Relaxed point defects in Y3ONS2 (C2/m)

Each is one defect in a periodic cell, named by the atoms that it adds and removes. Nearby atoms may have rearranged, and its site needn't be the most stable one. Unless it was free, the lattice is the bulk crystal's, which may come from another functional.

N in place of one Y atom (N9O8S16Y23, charge -1, atomic moments summing to 0.6 μB), loosely relaxed in r2SCAN:
56
Lattice="-7.5664 5.7383 -0.0171 -1.5978 3.8255 9.3859 7.5664 9.5639 0.0171" pbc="T T T"
Y -1.761 1.912 0.491
Y -1.768 5.722 0.499
Y -1.726 9.574 0.518
Y -1.706 13.429 0.513
O 0.394 1.913 1.27
O 0.384 5.748 1.297
O 0.433 9.522 1.287
O 0.425 13.459 1.268
S -4.535 5.782 1.44
S 3.024 7.636 1.443
S -4.526 9.575 1.391
S 3.03 11.478 1.373
N -1.748 3.808 1.809
N -1.759 7.682 1.802
N -1.704 11.493 1.804
N 5.83 9.573 1.894
Y 0.441 11.507 2.438
Y 0.378 3.809 2.474
Y 0.342 7.626 2.49
Y 0.395 15.342 2.538
Y -3.474 3.867 3.104
Y -3.483 7.657 3.117
Y 4.057 9.583 3.079
Y -3.468 11.458 3.052
S -6.248 7.704 4.347
S 1.422 13.332 4.261
S 1.435 5.737 4.39
S 1.303 9.582 4.41
S -2.438 5.745 4.811
S -2.869 9.591 4.984
S 4.638 11.485 4.997
S -2.925 13.392 4.962
Y 1.87 7.657 6.28
Y -5.627 9.464 6.278
Y 1.896 11.629 6.278
N 0.237 14.589 6.749
Y -1.968 3.856 6.908
Y -2.02 7.633 6.914
Y -1.949 11.501 6.934
Y -2.195 15.323 6.851
N 0.129 7.656 7.544
N 0.386 15.5 7.488
N -7.397 9.594 7.559
N 0.167 11.475 7.603
S 2.935 9.58 7.942
S -4.581 11.517 7.926
S -4.589 7.684 8.018
O -1.856 17.107 8.048
O -1.976 5.736 8.061
O -1.974 9.593 8.067
S 3.042 13.322 8.056
O -1.889 13.504 8.07
Y 0.172 5.769 8.858
Y 0.151 9.547 8.858
Y 0.275 13.282 8.934
Y 0.268 17.382 8.937

N in place of one Y atom (N9O8S16Y23, charge -3, atomic moments summing to 0.7 μB), loosely relaxed in r2SCAN:
56
Lattice="-7.5664 5.7383 -0.0171 -1.5978 3.8255 9.3859 7.5664 9.5639 0.0171" pbc="T T T"
Y -1.755 1.916 0.49
Y -1.755 5.721 0.493
Y 5.841 7.705 0.512
Y -1.736 9.583 0.519
O 0.414 1.916 1.253
O 0.402 5.757 1.299
O 0.423 9.545 1.311
O 0.418 13.44 1.252
S -4.519 5.769 1.405
S -4.516 9.578 1.392
S 3.073 11.479 1.436
S 3.032 7.653 1.456
N -1.719 3.817 1.808
N -1.751 7.674 1.803
N -1.71 11.504 1.814
N 5.851 9.584 1.904
Y 0.445 11.515 2.42
Y 0.403 3.812 2.462
Y 0.362 7.654 2.473
Y 0.424 15.324 2.504
Y -3.464 3.866 3.094
Y -3.485 7.639 3.1
Y 4.081 9.583 3.105
Y -3.46 11.49 3.064
S 1.459 13.344 4.201
S -6.23 7.7 4.322
S 1.428 5.749 4.389
S 1.31 9.607 4.425
S -2.461 5.763 4.816
S -2.864 9.58 4.971
S 4.661 11.504 4.995
S -2.926 13.382 4.969
Y 1.915 7.685 6.295
Y -5.638 9.455 6.28
Y 1.86 11.746 6.319
N 0.119 14.387 6.782
Y -1.985 3.853 6.911
Y -2.006 7.646 6.918
Y -1.932 11.529 6.949
Y -1.969 15.322 6.873
N 0.149 7.656 7.534
N -7.403 9.58 7.517
N 0.163 11.429 7.604
N 0.154 15.37 7.638
S 2.959 9.615 7.928
S -4.608 11.487 7.922
S -4.559 7.698 8.014
O -1.965 5.749 8.062
O -1.964 9.587 8.073
O -2.006 13.388 8.126
S 3.039 13.383 8.084
O -1.963 17.259 8.068
Y 0.184 5.742 8.823
Y 0.178 9.563 8.849
Y 0.2 17.213 8.831
Y 0.27 13.39 8.876

S in place of one Y atom (N8O8S17Y23, charge +1), loosely relaxed in r2SCAN:
56
Lattice="-7.5664 5.7383 -0.0171 -1.5978 3.8255 9.3859 7.5664 9.5639 0.0171" pbc="T T T"
Y -1.731 1.907 0.534
Y -1.762 9.57 0.526
Y -1.75 5.768 0.557
Y -1.732 13.367 0.552
O 0.392 1.911 1.304
O 0.372 5.754 1.316
O 0.385 9.531 1.305
O 0.393 13.419 1.295
S -4.557 5.74 1.403
S 3.014 7.647 1.416
S -4.555 9.57 1.414
S 2.994 11.476 1.359
N -1.775 3.812 1.783
N -1.773 7.673 1.823
N 5.808 9.56 1.836
N -1.731 11.487 1.821
Y 0.355 3.816 2.481
Y 0.336 7.638 2.506
Y 0.398 11.486 2.481
Y 0.373 15.318 2.528
Y -3.511 3.848 3.087
Y -3.515 7.64 3.115
Y 4.045 9.572 3.068
Y -3.499 11.468 3.072
S 1.392 5.745 4.401
S -6.298 7.673 4.391
S 1.289 9.546 4.413
S 1.284 13.37 4.381
S -2.536 5.723 4.831
S -2.915 9.573 4.989
S 4.608 11.474 4.996
S -2.911 13.404 4.977
Y -5.671 9.525 6.226
Y 1.836 11.516 6.234
Y 1.922 7.648 6.309
S 1.717 15.324 6.815
Y -1.93 3.865 6.864
Y -1.931 7.611 6.874
Y -1.992 11.463 6.925
Y -2.066 15.321 6.861
N 0.331 15.319 7.459
N 0.168 7.645 7.557
N -7.398 9.566 7.555
N 0.126 11.466 7.594
S -4.704 7.438 7.826
S 2.97 9.621 7.946
S 2.869 13.555 7.858
S -4.59 11.453 7.952
O -1.982 5.726 8.068
O -2.033 9.507 8.08
O -1.919 13.483 8.062
O -1.94 17.182 8.059
Y 0.14 9.538 8.877
Y -7.388 11.49 8.863
Y 0.156 13.284 8.941
Y 0.161 17.333 8.932

S in place of one Y atom (N8O8S17Y23, charge +3), relaxed in r2SCAN:
56
Lattice="-7.5664 5.7383 -0.0171 -1.5978 3.8255 9.3859 7.5664 9.5639 0.0171" pbc="T T T"
Y -1.817 1.87 0.382
Y -1.791 9.572 0.417
Y 5.782 7.635 0.46
S -1.102 5.757 1.038
O 0.24 2.003 1.329
O 0.309 9.506 1.313
O 0.332 13.372 1.27
S -4.708 5.78 1.411
S 2.993 7.634 1.441
S 3.04 11.524 1.405
O 0.479 5.725 1.45
S -4.531 9.506 1.46
N -1.633 4.429 1.625
N -1.587 7.11 1.632
N 5.776 9.571 1.705
N -1.785 11.421 1.753
Y 0.336 11.496 2.429
Y 0.303 15.284 2.446
Y 0.476 3.711 2.603
Y 0.55 7.756 2.574
Y -3.593 3.935 3
Y -3.55 7.532 3.055
Y 4.103 9.603 3.051
Y -3.467 11.456 3.1
S 1.384 13.37 4.336
S 1.343 5.731 4.42
S -6.117 7.63 4.353
S 1.374 9.608 4.373
S 4.997 11.578 4.726
S -2.843 5.731 4.919
S -2.848 13.403 4.939
S -2.783 9.506 4.997
Y 1.798 7.671 6.312
Y 1.78 11.482 6.309
Y 1.892 15.27 6.295
Y -5.616 9.562 6.358
Y -1.942 3.776 6.849
Y -1.953 15.342 6.842
Y -2.097 7.537 6.931
Y -2.123 11.592 6.928
N -7.411 9.568 7.537
N 0.134 15.266 7.537
N 0.008 7.753 7.603
N 0.005 11.391 7.571
S -4.647 7.574 7.906
S 2.917 9.582 7.925
S -4.698 11.583 7.913
S 2.922 13.337 7.915
O -1.995 17.203 8.018
O -2.008 5.667 8.057
O -2.02 13.444 8.073
Y 0.16 17.214 8.845
Y 0.127 5.725 8.869
O -2.44 9.602 8.914
Y 0.27 9.57 8.896
Y 0.128 13.393 8.853

S in place of one Y atom (N8O8S17Y23, charge -1), loosely relaxed in r2SCAN:
56
Lattice="-7.5664 5.7383 -0.0171 -1.5978 3.8255 9.3859 7.5664 9.5639 0.0171" pbc="T T T"
Y -1.784 1.912 0.487
Y -1.772 5.721 0.485
Y -1.743 9.566 0.505
Y -1.736 13.417 0.498
O 0.376 1.913 1.285
O 0.384 5.749 1.293
O 0.41 9.545 1.314
O 0.409 13.434 1.303
S -4.541 9.557 1.395
S 3.005 11.492 1.444
S -4.555 5.751 1.457
S 3.013 7.637 1.455
N -1.757 3.815 1.815
N -1.751 7.67 1.791
N -1.735 11.484 1.807
N 5.813 9.571 1.876
Y 0.363 3.833 2.46
Y 0.347 7.626 2.492
Y 0.376 11.486 2.463
Y 0.358 15.337 2.514
Y -3.453 3.863 3.114
Y -3.463 7.642 3.102
Y 4.056 9.578 3.098
Y -3.493 11.451 3.068
S -6.209 7.756 4.317
S 1.413 5.729 4.404
S 1.31 9.585 4.428
S 1.278 13.339 4.397
S -2.452 5.749 4.823
S -2.854 9.568 4.976
S 4.641 11.477 5.005
S -2.917 13.384 4.966
S 0.686 15.299 6.078
Y 1.891 7.646 6.299
Y -5.611 9.487 6.321
Y 1.957 11.561 6.346
Y -1.979 3.837 6.92
Y -2.009 7.623 6.924
Y -1.937 11.482 6.925
Y -2.01 15.291 6.883
N 0.142 7.639 7.561
N -7.395 9.55 7.565
N 0.187 11.489 7.595
N 0.17 15.256 7.594
S -4.591 11.495 7.942
S -4.582 7.675 8.019
S 2.972 9.552 7.953
O -1.974 5.723 8.075
O -1.957 9.583 8.069
S 3.012 13.346 8.057
O -1.919 13.398 8.084
O -1.895 17.165 8.072
Y 0.167 5.738 8.868
Y 0.169 9.55 8.858
Y 0.239 13.316 8.946
Y 0.228 17.284 8.922

S in place of one Y atom (N8O8S17Y23, charge -3), relaxed in r2SCAN:
56
Lattice="-7.5664 5.7383 -0.0171 -1.5978 3.8255 9.3859 7.5664 9.5639 0.0171" pbc="T T T"
Y -1.771 1.897 0.509
Y -1.77 5.711 0.492
Y 5.823 7.693 0.541
Y -1.763 9.556 0.511
O 0.402 1.888 1.269
O 0.39 5.753 1.297
O 0.402 9.517 1.294
O 0.388 13.435 1.283
S -4.528 5.756 1.434
S -4.529 9.566 1.395
S 3.068 11.455 1.437
S 3.016 7.649 1.476
N -1.722 3.808 1.803
N -1.763 7.664 1.804
N -1.733 11.47 1.816
N 5.837 9.572 1.937
Y 0.428 11.472 2.395
Y 0.398 3.807 2.452
Y 0.347 7.634 2.483
Y 0.401 15.313 2.552
Y -3.451 3.832 3.104
Y -3.494 7.626 3.111
Y 4.065 9.58 3.13
Y -3.482 11.481 3.069
S 1.506 13.238 4.11
S -6.183 7.75 4.284
S 1.408 5.733 4.395
S 1.279 9.597 4.431
S -2.478 5.75 4.826
S -2.874 9.57 4.972
S 4.659 11.487 5.025
S -2.98 13.373 4.989
Y 1.89 7.679 6.293
Y -5.648 9.452 6.288
Y 1.848 11.758 6.327
S 0.479 14.593 6.38
Y -2.009 3.845 6.923
Y -2.026 7.629 6.926
Y -1.944 11.491 6.934
Y -1.999 15.303 6.959
N 0.13 7.64 7.543
N -7.42 9.587 7.518
N 0.149 11.412 7.615
S 2.935 9.6 7.939
S -4.621 11.481 7.922
N 0.049 15.383 7.862
S -4.582 7.684 8.019
O -1.986 5.741 8.078
O -1.98 9.568 8.075
S 3.042 13.349 8.137
O -2.008 13.351 8.104
O -1.98 17.262 8.091
Y 0.166 5.736 8.836
Y 0.168 9.549 8.854
Y 0.209 13.371 8.874
Y 0.189 17.285 8.893

S in place of one Y atom (N8O8S17Y23, charge +2, atomic moments summing to 0.7 μB), loosely relaxed in r2SCAN:
56
Lattice="-7.5664 5.7383 -0.0171 -1.5978 3.8255 9.3859 7.5664 9.5639 0.0171" pbc="T T T"
Y -1.823 1.878 0.383
Y 5.782 7.637 0.448
Y -1.798 9.575 0.387
O 0.22 2.03 1.347
O 0.28 5.737 1.314
S -1.361 5.755 1.313
O 0.28 9.475 1.32
O 0.322 13.373 1.289
S 2.962 7.618 1.405
S -4.568 9.517 1.433
S 3.008 11.517 1.43
S -4.729 5.775 1.453
N 5.76 9.578 1.716
N -1.785 11.429 1.721
N -1.684 7.148 1.943
N -1.715 4.391 1.972
Y 0.313 11.477 2.433
Y 0.279 15.29 2.451
Y 0.509 3.736 2.589
Y 0.554 7.752 2.581
Y -3.737 3.9 3.133
Y 4.066 9.58 3.051
Y -3.482 11.463 3.058
Y -3.674 7.571 3.164
S 1.359 5.72 4.391
S -6.247 7.646 4.399
S 1.35 9.588 4.38
S 1.28 13.393 4.379
S 4.79 11.534 4.847
S -2.796 9.515 4.86
S -2.831 13.395 4.899
S -2.961 5.729 4.98
Y 1.932 7.638 6.304
Y 1.923 11.485 6.287
Y 1.904 15.305 6.335
Y -5.592 9.56 6.382
Y -1.936 3.817 6.874
Y -1.989 7.683 6.929
Y -1.987 11.453 6.9
Y -1.951 15.309 6.865
N 0.17 7.622 7.536
N -7.395 9.567 7.533
N 0.175 11.51 7.508
N 0.142 15.289 7.564
S -4.615 7.604 7.941
S 2.967 9.566 7.93
S -4.61 11.526 7.928
S 2.964 13.381 7.943
O -1.859 9.575 7.962
O -1.978 17.216 8.029
O -1.984 5.701 8.082
O -1.991 13.409 8.072
Y 0.166 9.567 8.745
Y 0.148 13.38 8.836
Y 0.158 5.736 8.856
Y 0.166 17.224 8.861

S in place of one Y atom (N8O8S17Y23, charge -2, atomic moments summing to 0.7 μB), loosely relaxed in r2SCAN:
56
Lattice="-7.5664 5.7383 -0.0171 -1.5978 3.8255 9.3859 7.5664 9.5639 0.0171" pbc="T T T"
Y -1.768 1.901 0.502
Y -1.771 5.712 0.495
Y 5.824 7.692 0.541
Y -1.762 9.55 0.517
O 0.4 1.891 1.272
O 0.388 5.746 1.299
O 0.404 9.509 1.306
O 0.396 13.431 1.267
S -4.532 5.754 1.43
S -4.533 9.57 1.394
S 3.05 11.457 1.424
S 3.01 7.641 1.477
N -1.722 3.806 1.801
N -1.772 7.66 1.81
N -1.734 11.47 1.809
N 5.835 9.569 1.922
Y 0.416 11.471 2.413
Y 0.395 3.802 2.464
Y 0.331 7.617 2.498
Y 0.399 15.32 2.537
Y -3.444 3.841 3.098
Y -3.503 7.637 3.116
Y 4.068 9.58 3.121
Y -3.48 11.466 3.073
S 1.508 13.247 4.124
S -6.21 7.714 4.317
S 1.411 5.735 4.396
S 1.292 9.589 4.434
S -2.471 5.75 4.819
S -2.875 9.576 4.982
S 4.651 11.49 5.022
S -2.971 13.38 4.995
Y 1.878 7.661 6.295
Y -5.645 9.458 6.283
Y 1.889 11.713 6.314
S 0.471 14.61 6.362
Y -1.995 3.856 6.922
Y -2.026 7.633 6.922
Y -1.968 11.502 6.944
Y -2.064 15.335 6.929
N -7.411 9.574 7.543
N 0.126 7.655 7.554
N 0.152 11.474 7.602
N 0.081 15.332 7.78
S 2.926 9.599 7.939
S -4.614 11.488 7.93
S -4.593 7.679 8.017
O -1.979 5.743 8.075
O -1.976 9.586 8.073
S 3.036 13.345 8.119
O -1.972 13.409 8.103
O -1.958 17.231 8.079
Y 0.169 5.746 8.848
Y 0.157 9.558 8.855
Y 0.198 17.3 8.906
Y 0.235 13.322 8.951

Y in place of one O atom (N8O7S16Y25, charge +1), loosely relaxed in r2SCAN:
56
Lattice="-7.5664 5.7383 -0.0171 -1.5978 3.8255 9.3859 7.5664 9.5639 0.0171" pbc="T T T"
Y -1.807 1.865 0.496
Y -1.753 5.794 0.469
Y 5.806 7.715 0.577
Y -1.798 9.614 0.58
O 0.363 1.907 1.139
O 0.349 5.815 1.312
O 0.359 13.451 1.404
S -4.541 5.78 1.487
S 2.959 7.684 1.55
S -4.57 9.579 1.463
O 0.326 9.597 1.452
S 2.983 11.487 1.51
N -1.758 3.822 1.633
N -1.769 7.689 1.787
N 5.788 9.623 1.921
N -1.767 11.547 1.861
Y 0.342 3.878 2.364
Y 0.335 15.388 2.467
Y 0.318 7.656 2.575
Y 0.324 11.504 2.556
Y -3.429 3.835 2.956
Y -3.427 7.678 3.056
Y -3.52 11.541 3.117
Y 4.029 9.6 3.167
S -6.691 7.945 4.419
S 1.451 5.725 4.454
S -2.074 5.762 4.534
S 1.222 9.577 4.526
S 1.457 13.511 4.469
S -2.782 9.599 4.924
S -2.842 13.455 5.042
S 4.427 11.602 5.072
Y 1.066 15.538 6.162
Y -3.744 4.94 6.35
Y 1.961 7.64 6.345
Y -5.359 9.54 6.325
Y 1.831 11.479 6.408
Y -1.216 3.373 6.509
Y -1.791 7.77 6.778
Y -1.969 11.514 6.956
Y -2.12 15.308 7.103
S -4.484 7.31 7.568
N 0.2 7.597 7.623
N 0.1 11.472 7.65
N -7.056 9.473 7.679
N -0.057 15.29 7.92
S -4.55 11.495 8.001
O -1.977 9.533 8.059
S 2.895 9.588 8.069
O -1.922 17.334 8.085
O -2.056 13.347 8.179
S 2.74 13.271 8.274
Y 0.16 9.568 8.923
Y -7.241 11.431 8.876
Y 0.074 13.362 9.034
Y 0.181 17.197 9.073

Y in place of one O atom (N8O7S16Y25, charge +5), loosely relaxed in r2SCAN:
56
Lattice="-7.5664 5.7383 -0.0171 -1.5978 3.8255 9.3859 7.5664 9.5639 0.0171" pbc="T T T"
Y 5.778 7.654 0.431
Y -1.741 5.707 0.458
O 0.197 1.919 0.64
Y -1.777 9.604 0.55
Y -2.132 1.944 0.736
O 0.331 5.715 1.255
O 0.299 13.42 1.274
S 2.918 7.659 1.377
O 0.324 9.602 1.434
S -4.598 9.566 1.517
S -4.615 5.704 1.555
S 2.861 11.507 1.571
N -1.799 7.623 1.79
N -1.837 11.536 1.781
N -1.848 3.826 1.933
N 5.715 9.569 1.868
Y 0.292 3.859 2.413
Y 0.243 15.269 2.437
Y 0.304 7.642 2.488
Y 0.208 11.506 2.563
Y 3.961 9.442 3.047
Y -3.599 11.571 3.026
Y -3.437 7.624 3.099
Y -3.604 3.845 3.217
S 1.223 5.727 4.39
S 1.225 13.459 4.455
S -6.878 7.728 4.609
S 0.567 9.509 4.787
S -3.266 9.7 4.877
S 4.301 11.245 4.921
S -3.014 13.376 4.994
S -2.605 5.78 5.104
Y -1.558 3.039 6.277
Y 1.864 7.577 6.309
Y -1.586 8.355 6.314
Y -5.676 9.62 6.283
Y 1.897 11.523 6.372
Y 1.929 15.314 6.36
Y -1.843 11.633 6.894
Y -1.909 15.124 6.898
N -0.043 7.292 7.588
N -7.586 9.792 7.589
Y -1.64 5.669 7.747
N 0.234 11.585 7.696
N 0.25 15.278 7.66
S 3.497 13.533 7.815
S -4.298 7.625 7.866
S 2.904 9.502 7.949
O -1.848 9.695 7.939
S -4.479 11.459 7.9
O -1.885 17.046 7.945
O -1.953 13.396 8.169
Y 0.182 9.625 8.921
Y 0.154 13.426 9.023
Y 0.13 17.175 8.959
Y -6.76 11.475 9.211

Y in place of one O atom (N8O7S16Y25, charge -1), loosely relaxed in r2SCAN:
56
Lattice="-7.5664 5.7383 -0.0171 -1.5978 3.8255 9.3859 7.5664 9.5639 0.0171" pbc="T T T"
Y -1.772 5.722 0.522
Y 5.784 7.688 0.539
Y -1.823 1.912 0.637
Y -1.805 9.557 0.557
O 0.35 1.908 1.21
O 0.348 5.747 1.341
O 0.345 13.408 1.32
O 0.336 9.547 1.373
S -4.573 5.745 1.5
S 2.959 7.661 1.459
S -4.573 9.541 1.46
S 2.966 11.499 1.48
N -1.772 3.793 1.832
N -1.784 7.657 1.802
N -1.777 11.511 1.808
N 5.774 9.566 1.9
Y 0.341 3.841 2.487
Y 0.326 11.481 2.493
Y 0.336 15.318 2.478
Y 0.294 7.628 2.555
Y 3.987 9.562 3.117
Y -3.526 11.498 3.087
Y -3.473 3.859 3.169
Y -3.459 7.608 3.164
S 1.465 5.718 4.437
S -6.443 7.705 4.391
S 1.165 13.361 4.401
S 1.214 9.552 4.481
S -1.988 5.732 4.557
S -2.832 9.662 4.937
S 4.593 11.383 4.998
S -2.898 13.416 5.011
Y 1.501 15.31 6.247
Y 2.001 7.641 6.323
Y -5.5 9.477 6.299
Y 1.892 11.522 6.332
Y -1.604 3.561 6.638
Y -1.648 7.907 6.694
Y -3.409 5.712 6.751
Y -1.961 11.5 6.934
Y -2.1 15.297 6.991
N 0.262 7.663 7.62
N -7.283 9.544 7.58
N 0.141 11.479 7.607
N -0.019 15.305 7.7
S -4.683 7.604 8.04
S 2.927 9.597 8.031
S -4.58 11.448 7.981
S 2.823 13.407 8.015
O -1.945 9.569 8.088
O -2.037 13.359 8.136
O -1.991 17.265 8.085
Y 0.186 9.588 8.942
Y -7.331 11.464 8.858
Y 0.099 13.38 8.939
Y 0.148 17.214 8.954

Y in place of one O atom (N8O7S16Y25, charge -3), relaxed in r2SCAN:
56
Lattice="-7.5664 5.7383 -0.0171 -1.5978 3.8255 9.3859 7.5664 9.5639 0.0171" pbc="T T T"
Y -1.792 5.733 0.548
Y 5.779 7.683 0.526
Y -1.864 1.918 0.608
Y -1.795 9.55 0.551
O 0.332 1.905 1.177
O 0.346 5.773 1.335
O 0.335 13.405 1.326
S -4.57 9.54 1.448
O 0.335 9.523 1.389
S -4.593 5.75 1.543
S 2.96 7.652 1.483
S 2.964 11.5 1.552
N -1.777 3.803 1.831
N -1.793 7.668 1.822
N -1.782 11.498 1.79
N 5.752 9.559 1.866
Y 0.335 3.852 2.452
Y 0.319 11.466 2.483
Y 0.285 15.324 2.483
Y 0.279 7.621 2.586
Y -3.516 11.491 3.106
Y -3.484 3.854 3.219
Y -3.483 7.621 3.205
Y 4.007 9.561 3.161
S 1.498 5.69 4.432
S -6.52 7.793 4.35
S 1.017 13.288 4.389
S -1.871 5.763 4.529
S 1.252 9.561 4.493
S -2.732 9.691 4.932
S 4.635 11.367 5.003
S -2.96 13.387 5.044
Y 1.209 15.318 6.028
Y 1.984 7.629 6.315
Y -5.423 9.417 6.294
Y 1.99 11.602 6.331
Y -3.501 5.717 6.502
Y -1.603 3.533 6.631
Y -1.717 7.919 6.755
Y -1.92 11.519 6.922
Y -2.038 15.291 6.985
N 0.235 7.644 7.628
N -7.253 9.52 7.562
N 0.185 11.489 7.598
N 0.017 15.297 7.822
S 2.942 9.589 8.007
S -4.567 11.442 7.979
S -4.632 7.582 8.091
O -1.939 9.599 8.116
S 2.871 13.453 8.081
O -1.972 17.272 8.095
O -2.004 13.342 8.152
Y 0.206 9.609 8.924
Y -7.314 11.439 8.852
Y 0.141 13.383 8.972
Y 0.179 17.203 8.979

Y in place of one O atom (N8O7S16Y25, charge +2, atomic moments summing to 0.9 μB), loosely relaxed in r2SCAN:
56
Lattice="-7.5664 5.7383 -0.0171 -1.5978 3.8255 9.3859 7.5664 9.5639 0.0171" pbc="T T T"
Y -1.795 1.856 0.484
Y -1.738 5.786 0.468
Y 5.781 7.727 0.577
Y -1.806 9.617 0.583
O 0.369 1.899 1.147
O 0.348 5.796 1.325
O 0.32 9.604 1.446
O 0.337 13.454 1.415
S -4.543 5.776 1.5
S 2.953 7.694 1.537
S -4.577 9.563 1.488
S 2.965 11.488 1.482
N -1.757 3.806 1.621
N -1.759 7.685 1.772
N 5.773 9.634 1.917
N -1.779 11.553 1.853
Y 0.33 3.866 2.383
Y 0.323 15.385 2.475
Y 0.322 7.655 2.57
Y 0.303 11.504 2.564
Y -3.43 3.822 2.933
Y -3.398 7.667 3.048
Y -3.526 11.544 3.114
Y 4.012 9.608 3.16
S 1.472 5.708 4.473
S -2.003 5.751 4.498
S -6.868 7.895 4.508
S 1.204 9.571 4.531
S 1.469 13.528 4.477
S -2.786 9.594 4.918
S -2.825 13.479 5.036
S 4.433 11.615 5.095
Y 1.181 15.526 6.236
Y -3.66 4.882 6.279
Y -5.34 9.548 6.321
Y 1.967 7.649 6.352
Y 1.803 11.488 6.403
Y -1.162 3.384 6.542
Y -1.744 7.77 6.749
Y -1.976 11.515 6.953
Y -2.188 15.314 7.099
S -4.407 7.278 7.533
N 0.219 7.593 7.638
N -7.007 9.446 7.707
N 0.086 11.483 7.665
N -0.102 15.329 7.836
S -4.542 11.491 7.997
O -1.977 9.52 8.05
S 2.874 9.607 8.087
O -1.94 17.356 8.095
S 2.703 13.332 8.222
O -2.074 13.374 8.17
Y 0.153 9.568 8.936
Y -7.216 11.431 8.897
Y 0.048 13.379 9.019
Y 0.153 17.202 9.101

Y in place of one O atom (N8O7S16Y25, charge +4, atomic moments summing to 0.7 μB), loosely relaxed in r2SCAN:
56
Lattice="-7.5664 5.7383 -0.0171 -1.5978 3.8255 9.3859 7.5664 9.5639 0.0171" pbc="T T T"
Y 5.774 7.663 0.427
Y -1.747 5.71 0.467
Y -1.78 9.597 0.55
Y -2.139 1.947 0.743
O 0.191 1.885 0.685
O 0.331 5.718 1.258
O 0.293 13.427 1.269
S 2.914 7.661 1.369
O 0.324 9.605 1.428
S -4.596 9.578 1.511
S -4.605 5.693 1.557
S 2.854 11.508 1.565
N -1.788 7.627 1.796
N -1.836 11.539 1.774
N -1.84 3.823 1.935
N 5.705 9.57 1.874
Y 0.3 3.86 2.41
Y 0.245 15.29 2.411
Y 0.306 7.644 2.489
Y 0.208 11.513 2.553
Y -3.605 11.565 3.021
Y -3.447 7.626 3.089
Y 3.948 9.443 3.055
Y -3.598 3.871 3.234
S 1.221 5.726 4.399
S 1.224 13.458 4.454
S -6.846 7.734 4.587
S 0.586 9.503 4.771
S -3.225 9.724 4.885
S 4.313 11.245 4.926
S -3.01 13.376 4.997
S -2.586 5.777 5.097
Y -1.506 3.056 6.245
Y 1.859 7.577 6.329
Y -1.574 8.317 6.305
Y -5.651 9.615 6.302
Y 1.891 11.511 6.372
Y 1.923 15.323 6.361
Y -1.861 11.611 6.893
Y -1.932 15.142 6.902
N -0.024 7.3 7.599
N -7.555 9.787 7.593
N 0.235 15.286 7.644
N 0.223 11.576 7.687
Y -1.67 5.647 7.755
S 3.443 13.526 7.829
S -4.312 7.622 7.877
O -1.855 9.674 7.944
S -4.472 11.463 7.921
O -1.891 17.072 7.941
S 2.906 9.509 7.957
O -1.956 13.397 8.165
Y 0.173 9.595 8.914
Y 0.148 13.428 9.008
Y 0.13 17.199 8.951
Y -6.787 11.459 9.205

Y in place of one N atom (N7O8S16Y25, charge +2, atomic moments summing to 1.5 μB), loosely relaxed in r2SCAN:
56
Lattice="-7.5664 5.7383 -0.0171 -1.5978 3.8255 9.3859 7.5664 9.5639 0.0171" pbc="T T T"
Y 5.803 7.664 0.403
Y -1.302 2.247 0.537
Y -1.776 5.804 0.549
Y -1.936 9.612 0.512
O 0.397 5.861 1.315
S 2.976 7.857 1.296
O 0.249 13.483 1.338
O 0.604 1.987 1.395
S -4.589 9.638 1.394
O 0.166 9.614 1.354
S -4.582 5.707 1.485
N 5.661 9.789 1.518
N -1.91 11.578 1.744
N -1.843 7.688 1.82
N -1.625 3.966 1.91
S 2.738 11.708 1.868
Y 0.25 7.701 2.518
Y 0.128 11.532 2.542
Y 0.277 15.364 2.487
Y 0.488 3.972 2.585
Y -3.631 11.588 3.016
Y -3.591 7.683 3.069
Y 4.044 9.643 3.138
Y -3.348 3.894 3.156
S 1.299 9.53 4.346
S -6.24 7.673 4.424
S 1.265 5.746 4.486
S 0.895 13.457 4.49
S 5.121 11.429 4.814
S -2.9 9.587 4.907
S -2.948 13.407 4.919
S -2.864 5.8 4.985
Y 2.092 15.223 6.05
Y 1.616 11.425 6.183
Y 1.928 7.656 6.295
Y -5.554 9.477 6.342
Y -1.722 3.785 6.809
Y -2.156 11.384 6.821
Y -2.14 15.31 6.831
Y -1.903 7.622 6.869
S 3.218 13.092 7.345
N -0.059 11.382 7.495
N 0.187 7.657 7.556
N -7.268 9.502 7.624
S 2.897 9.646 7.892
O -1.812 5.695 8.028
S -4.62 11.462 7.971
O -2.2 13.428 7.985
O -1.826 17.109 8.027
S -4.663 7.372 8.053
O -2.077 9.456 8.08
Y 0.1 9.534 8.851
Y -7.267 11.473 8.856
Y -0.316 13.075 8.899
Y 0.171 17.308 9.041
Y 2.28 14.299 9.354

Y in place of one N atom (N7O8S16Y25, charge +4), loosely relaxed in r2SCAN:
56
Lattice="-7.5664 5.7383 -0.0171 -1.5978 3.8255 9.3859 7.5664 9.5639 0.0171" pbc="T T T"
Y 3.883 9.862 0.181
Y -1.639 13.262 0.385
Y -1.45 2.228 0.489
Y -1.803 5.812 0.52
Y -1.969 9.592 0.533
O 0.349 5.848 1.321
O 0.31 13.455 1.335
O 0.467 1.999 1.37
S 2.9 7.774 1.374
S -4.624 9.641 1.415
O 0.166 9.608 1.355
S -4.623 5.742 1.466
N 5.583 9.706 1.486
S 2.834 11.628 1.675
N -1.873 7.691 1.816
N -1.869 11.55 1.788
N -1.704 3.949 1.856
Y 0.204 7.685 2.53
Y 0.201 11.505 2.546
Y 0.313 15.364 2.466
Y 0.406 3.967 2.559
Y -3.43 3.911 3.113
Y -3.603 7.69 3.074
Y -3.604 11.529 3.061
Y 4.003 9.628 3.292
S -6.283 7.664 4.439
S 1.348 9.566 4.354
S 1.133 13.458 4.42
S 1.252 5.758 4.482
S 5.08 11.467 4.798
S -2.872 9.596 4.91
S -2.906 13.4 4.919
S -2.852 5.796 4.954
Y 2.14 15.289 6.076
Y 1.646 11.465 6.226
Y 1.906 7.669 6.318
Y -5.552 9.537 6.323
Y -1.672 3.833 6.796
Y -2.14 11.388 6.844
Y -2.162 15.353 6.795
Y -1.903 7.65 6.864
S 3.287 13.191 7.342
N 0.182 7.695 7.574
N -7.249 9.538 7.634
N -0.023 11.497 7.551
S 2.91 9.675 7.906
O -1.839 5.725 8.03
S -4.622 7.482 7.979
S -4.624 11.494 7.967
O -2.224 13.456 7.989
O -1.767 17.096 8.001
O -2.052 9.515 8.065
Y 0.086 9.572 8.874
Y -7.305 11.509 8.872
Y -0.389 13.227 8.865
Y 0.248 17.3 9.002
